Relaxed surfaces of CAl2S (P-3m1)

Miller indices refer to the conventional cell with roughly a = 3.4 Å, c = 12.0 Å. A slab's termination, or an adsorbate's site, needn't be the most stable one. Unless it was free, the lattice is the bulk crystal's, which may come from another functional.

A (0001) slab (4 Al, 2 C and 2 S atoms), relaxed in r2SCAN:
8
Lattice="3.4984 0 0 -1.7492 3.0297 0 0 0 22.3551" pbc="T T F"
S 0 2.02 6.96
Al 1.749 1.01 8.037
C 1.749 1.01 9.958
Al 0 2.02 10.29
Al 1.749 1.01 12.065
C 0 2.02 12.397
Al 0 2.02 14.318
S 1.749 1.01 15.395
